Relaxed crystal structures

Cd3ZnS4 (P-43m), relaxed in r2SCAN+rVV10:
{"group": "P-43m", "cell": {"a": 5.727}, "sites": [["Cd", "3c", 0, 0.5, 0.5], ["Zn", "1a", 0, 0, 0], ["S", "4e", 0.2364, 0.2364, 0.2364]]}

CdZn3O4 (P-43m), relaxed in r2SCAN+rVV10:
{"group": "P-43m", "cell": {"a": 4.663}, "sites": [["Zn", "3c", 0, 0.5, 0.5], ["Cd", "1a", 0, 0, 0], ["O", "4e", 0.2676, 0.2676, 0.2676]]}
